Relaxed point defects in NaAuSn (Imm2)

Each is one defect in a periodic cell, named by the atoms that it adds and removes. Nearby atoms may have rearranged, and its site needn't be the most stable one. Unless it was free, the lattice is the bulk crystal's, which may come from another functional.

One Na vacancy (Au16Na15Sn16), relaxed in r2SCAN:
47
Lattice="0 -7.5447 -8.016 9.3955 7.5447 0 18.7909 15.0895 16.032" pbc="T T T"
Sn 7.134 -1.438 -6.269
Au 4.765 -1.509 -4.849
Au 9.395 1.555 -4.744
Na 11.709 3.766 -3.959
Na 7.086 0 -3.066
Sn 14.13 5.233 -2.234
Sn 9.395 2.36 -2.149
Sn 9.395 5.317 -2.091
Au 7.042 2.224 -0.766
Au 11.749 2.224 -0.766
Au 11.803 5.239 -0.819
Na 14.092 7.545 0.052
Na 4.698 3.772 0.959
Na 9.395 3.762 0.966
Sn 11.657 6.107 1.747
Sn 11.657 8.983 1.747
Sn 16.438 6.089 1.854
Sn 16.438 9 1.854
Au 14.026 6.036 3.167
Au 14.026 9.054 3.167
Au 9.395 5.989 3.272
Au 18.791 9.067 3.272
Na 16.477 11.323 4.057
Na 21.105 11.323 4.057
Na 11.705 7.545 4.95
Na 16.431 7.545 5.011
Sn 14.057 9.856 5.782
Sn 23.452 12.778 5.782
Sn 18.791 9.773 5.925
Sn 18.791 12.729 5.867
Au 16.384 9.851 7.197
Au 21.198 9.851 7.197
Au 16.437 12.865 7.25
Au 21.145 12.865 7.25
Na 18.791 15.089 8.08
Na 23.489 15.089 8.068
Na 14.093 11.317 8.975
Na 18.791 11.327 8.982
Sn 25.925 16.527 9.763
Sn 21.144 13.634 9.87
Sn 21.144 16.545 9.87
Au 23.556 16.599 11.183
Au 18.791 13.567 11.288
Na 25.873 18.856 12.073
Na 21.151 15.089 13.027
Sn 23.525 17.401 13.798
Au 25.779 20.328 15.213
